Relaxed surfaces of VMg4O5 (C2/m)

Miller indices refer to the conventional cell with roughly a = 9.9 Å, b = 3.0 Å, c = 7.3 Å, beta = 119.5°. A slab's termination, or an adsorbate's site, needn't be the most stable one. Unless it was free, the lattice is the bulk crystal's, which may come from another functional.

A (31-2) slab with CO added as an adsorbate (1 C, 16 Mg, 21 O and 4 V atoms), relaxed in r2SCAN+U with the first 10 atoms held:
42
Lattice="-0.0123 6.6813 0 -6.7031 0 0 0 0 20.9854" pbc="T T F"
O -6.025 2.053 5.997
V -0.001 0.019 6.085
O -2.053 0.681 6.082
Mg -4.028 1.341 6.106
Mg -1.364 2.668 6.113
O -3.367 3.336 6.072
Mg -5.373 4.02 6.095
O -0.707 4.638 6.081
Mg -2.692 5.333 6.123
O -4.667 6.004 6.069
Mg -2.027 0.647 8.189
O -4.014 1.312 8.195
V -6.05 1.987 8.175
O -1.386 2.661 8.197
Mg -3.374 3.327 8.183
O -5.369 4.032 8.159
Mg -0.696 4.649 8.183
O -2.704 5.327 8.2
Mg -4.708 6.003 8.176
O -0.037 6.621 8.208
O -2.031 0.635 10.279
Mg -4.042 1.315 10.303
O -6.067 1.931 10.339
Mg -1.356 2.631 10.303
O -3.35 3.302 10.284
V -5.389 3.972 10.316
O -0.721 4.647 10.285
Mg -2.709 5.316 10.291
O -4.711 6.02 10.276
Mg -0.039 6.644 10.31
Mg -2.042 0.627 12.357
O -4.018 1.32 12.398
Mg -6.064 1.931 12.444
O -1.376 2.632 12.41
Mg -3.366 3.293 12.365
Mg -0.71 4.625 12.366
O -2.686 5.283 12.4
V -4.733 5.947 12.395
O -0.084 6.626 12.404
O -5.404 3.925 12.486
C -6.045 2.324 14.805
O -6.038 2.812 15.824

A (31-2) slab with CO added as an adsorbate (1 C, 16 Mg, 21 O and 4 V atoms), relaxed in r2SCAN+U with the first 10 atoms held:
42
Lattice="-0.0123 6.6813 0 -6.7031 0 0 0 0 20.9854" pbc="T T F"
O -6.025 2.053 5.997
V -0.001 0.019 6.085
O -2.053 0.681 6.082
Mg -4.028 1.341 6.106
Mg -1.364 2.668 6.113
O -3.367 3.336 6.072
Mg -5.373 4.02 6.095
O -0.707 4.638 6.081
Mg -2.692 5.333 6.123
O -4.667 6.004 6.069
Mg -2.027 0.647 8.19
O -4.013 1.311 8.196
V -6.05 1.987 8.171
O -1.386 2.66 8.199
Mg -3.375 3.328 8.184
O -5.369 4.033 8.157
Mg -0.697 4.649 8.184
O -2.704 5.327 8.202
Mg -4.708 6.004 8.178
O -0.038 6.621 8.209
O -2.031 0.634 10.295
Mg -4.035 1.31 10.303
O -6.07 1.93 10.325
Mg -1.362 2.628 10.304
O -3.349 3.299 10.286
V -5.387 3.976 10.311
O -0.72 4.651 10.29
Mg -2.707 5.319 10.298
O -4.711 6.022 10.278
Mg -0.044 6.643 10.311
Mg -2.056 0.624 12.42
O -4.041 1.33 12.398
Mg -6.057 1.949 12.379
O -1.361 2.634 12.414
Mg -3.371 3.293 12.367
Mg -0.706 4.619 12.369
O -2.687 5.269 12.398
V -4.733 5.944 12.4
O -0.066 6.637 12.421
O -5.411 3.913 12.488
C -1.603 0.69 14.78
O -1.069 0.789 15.77

A (31-2) slab with CO added as an adsorbate (1 C, 16 Mg, 21 O and 4 V atoms), relaxed in r2SCAN+U with the first 10 atoms held:
42
Lattice="-0.0123 6.6813 0 -6.7031 0 0 0 0 20.9854" pbc="T T F"
O -6.025 2.053 5.997
V -0.001 0.019 6.085
O -2.053 0.681 6.082
Mg -4.028 1.341 6.106
Mg -1.364 2.668 6.113
O -3.367 3.336 6.072
Mg -5.373 4.02 6.095
O -0.707 4.638 6.081
Mg -2.692 5.333 6.123
O -4.667 6.004 6.069
Mg -2.024 0.647 8.191
O -4.015 1.307 8.198
V -6.049 1.987 8.17
O -1.386 2.662 8.195
Mg -3.375 3.327 8.184
O -5.368 4.034 8.153
Mg -0.697 4.65 8.184
O -2.707 5.329 8.204
Mg -4.707 6.002 8.181
O -0.031 6.619 8.21
O -2.027 0.639 10.281
Mg -4.04 1.307 10.303
O -6.068 1.932 10.321
Mg -1.359 2.636 10.296
O -3.348 3.3 10.284
V -5.386 3.976 10.305
O -0.721 4.65 10.286
Mg -2.715 5.321 10.297
O -4.711 6.015 10.334
Mg -0.03 6.639 10.309
Mg -2.036 0.635 12.357
O -4.032 1.325 12.383
Mg -6.062 1.953 12.382
O -1.365 2.633 12.408
Mg -3.367 3.3 12.367
O -5.402 3.926 12.443
Mg -0.703 4.627 12.369
O -2.69 5.296 12.379
O -0.061 6.64 12.39
V -4.724 5.965 12.56
C -4.717 5.945 14.582
O -4.71 5.911 15.728

A (31-2) slab with H2O added as an adsorbate (2 H, 16 Mg, 21 O and 4 V atoms), relaxed in r2SCAN+U with the first 10 atoms held:
43
Lattice="-0.0123 6.6813 0 -6.7031 0 0 0 0 20.9854" pbc="T T F"
O -6.025 2.053 5.997
V -0.001 0.019 6.085
O -2.053 0.681 6.082
Mg -4.028 1.341 6.106
Mg -1.364 2.668 6.113
O -3.367 3.336 6.072
Mg -5.373 4.02 6.095
O -0.707 4.638 6.081
Mg -2.692 5.333 6.123
O -4.667 6.004 6.069
Mg -2.027 0.646 8.19
O -4.013 1.312 8.197
V -6.049 1.986 8.171
O -1.386 2.661 8.199
Mg -3.376 3.328 8.184
O -5.369 4.032 8.154
Mg -0.696 4.65 8.184
O -2.703 5.326 8.203
Mg -4.707 6.002 8.179
O -0.038 6.621 8.209
O -2.036 0.636 10.285
Mg -4.041 1.306 10.305
O -6.063 1.926 10.327
Mg -1.357 2.639 10.298
O -3.347 3.3 10.293
V -5.387 3.974 10.311
O -0.724 4.651 10.292
Mg -2.713 5.317 10.302
O -4.711 6.017 10.279
Mg -0.03 6.636 10.308
Mg -2.018 0.639 12.342
O -4.014 1.333 12.446
Mg -6.069 1.949 12.384
O -1.367 2.632 12.411
Mg -3.369 3.299 12.37
Mg -0.686 4.626 12.382
O -2.664 5.284 12.442
O -0.083 6.653 12.4
O -5.409 3.893 12.47
V -4.733 5.948 12.453
H -4.147 0.437 14.493
H -3.475 5.754 14.551
O -4.342 6.177 14.649

A (31-2) slab with H2O added as an adsorbate (2 H, 16 Mg, 21 O and 4 V atoms), relaxed in r2SCAN+U with the first 10 atoms held:
43
Lattice="-0.0123 6.6813 0 -6.7031 0 0 0 0 20.9854" pbc="T T F"
O -6.025 2.053 5.997
V -0.001 0.019 6.085
O -2.053 0.681 6.082
Mg -4.028 1.341 6.106
Mg -1.364 2.668 6.113
O -3.367 3.336 6.072
Mg -5.373 4.02 6.095
O -0.707 4.638 6.081
Mg -2.692 5.333 6.123
O -4.667 6.004 6.069
Mg -2.027 0.647 8.189
O -4.014 1.312 8.196
V -6.049 1.987 8.172
O -1.386 2.661 8.199
Mg -3.376 3.328 8.184
O -5.369 4.032 8.154
Mg -0.696 4.65 8.184
O -2.703 5.326 8.203
Mg -4.707 6.001 8.179
O -0.038 6.622 8.209
O -2.037 0.641 10.284
Mg -4.041 1.307 10.305
O -6.06 1.927 10.33
Mg -1.359 2.64 10.298
O -3.349 3.295 10.294
V -5.386 3.975 10.312
O -0.722 4.651 10.287
Mg -2.713 5.317 10.3
O -4.709 6.017 10.28
Mg -0.029 6.636 10.307
Mg -2.012 0.632 12.34
Mg -6.08 1.956 12.385
O -1.369 2.633 12.411
Mg -3.365 3.315 12.373
Mg -0.692 4.631 12.376
O -2.666 5.29 12.415
O -0.08 6.654 12.394
O -4.013 1.34 12.472
O -5.412 3.896 12.472
V -4.735 5.945 12.453
H -4.164 0.617 14.186
O -4.488 6.476 14.633
H -3.693 6.034 14.95

A (31-2) slab with H2O added as an adsorbate (2 H, 16 Mg, 21 O and 4 V atoms), relaxed in r2SCAN+U with the first 10 atoms held:
43
Lattice="-0.0123 6.6813 0 -6.7031 0 0 0 0 20.9854" pbc="T T F"
O -6.025 2.053 5.997
V -0.001 0.019 6.085
O -2.053 0.681 6.082
Mg -4.028 1.341 6.106
Mg -1.364 2.668 6.113
O -3.367 3.336 6.072
Mg -5.373 4.02 6.095
O -0.707 4.638 6.081
Mg -2.692 5.333 6.123
O -4.667 6.004 6.069
Mg -2.028 0.648 8.188
O -4.014 1.314 8.194
V -6.049 1.987 8.176
O -1.385 2.659 8.197
Mg -3.375 3.327 8.183
O -5.368 4.032 8.162
Mg -0.694 4.648 8.183
O -2.704 5.327 8.199
Mg -4.708 6.005 8.176
O -0.037 6.622 8.208
O -2.033 0.636 10.278
Mg -4.044 1.316 10.307
O -6.064 1.93 10.346
Mg -1.352 2.629 10.298
O -3.351 3.301 10.281
V -5.389 3.975 10.32
O -0.721 4.646 10.282
Mg -2.707 5.319 10.286
O -4.706 6.025 10.274
Mg -0.037 6.643 10.307
Mg -3.347 3.3 12.343
Mg -2.034 0.62 12.358
O -3.998 1.32 12.429
O -1.379 2.634 12.393
Mg -0.714 4.626 12.362
O -2.686 5.28 12.392
V -4.735 5.94 12.393
O -0.086 6.616 12.392
Mg -6.111 1.919 12.468
O -5.404 3.928 12.511
H -4.757 1.691 14.323
H -5.47 3.035 14.382
O -5.603 2.093 14.594

A (31-2) slab (16 Mg, 20 O and 4 V atoms), relaxed in r2SCAN+U with the first 10 atoms held:
40
Lattice="-0.0123 6.6813 0 -6.7031 0 0 0 0 20.9854" pbc="T T F"
O -6.025 2.053 5.997
V -0.001 0.019 6.085
O -2.053 0.681 6.082
Mg -4.028 1.341 6.106
Mg -1.364 2.668 6.113
O -3.367 3.336 6.072
Mg -5.373 4.02 6.095
O -0.707 4.638 6.081
Mg -2.692 5.333 6.123
O -4.667 6.004 6.069
Mg -2.027 0.647 8.19
O -4.013 1.313 8.195
V -6.05 1.986 8.172
O -1.386 2.66 8.199
Mg -3.375 3.328 8.184
O -5.368 4.032 8.157
Mg -0.696 4.648 8.184
O -2.704 5.326 8.201
Mg -4.707 6.003 8.177
O -0.038 6.621 8.209
O -2.031 0.634 10.285
Mg -4.039 1.313 10.302
O -6.07 1.929 10.328
Mg -1.36 2.633 10.303
O -3.348 3.302 10.288
V -5.388 3.975 10.314
O -0.722 4.648 10.291
Mg -2.708 5.315 10.297
O -4.709 6.021 10.278
Mg -0.04 6.639 10.31
Mg -2.043 0.627 12.364
O -4.029 1.324 12.405
Mg -6.064 1.942 12.392
O -1.369 2.625 12.415
Mg -3.37 3.293 12.374
Mg -0.707 4.62 12.378
O -2.682 5.281 12.405
V -4.734 5.942 12.402
O -0.079 6.638 12.417
O -5.413 3.907 12.489
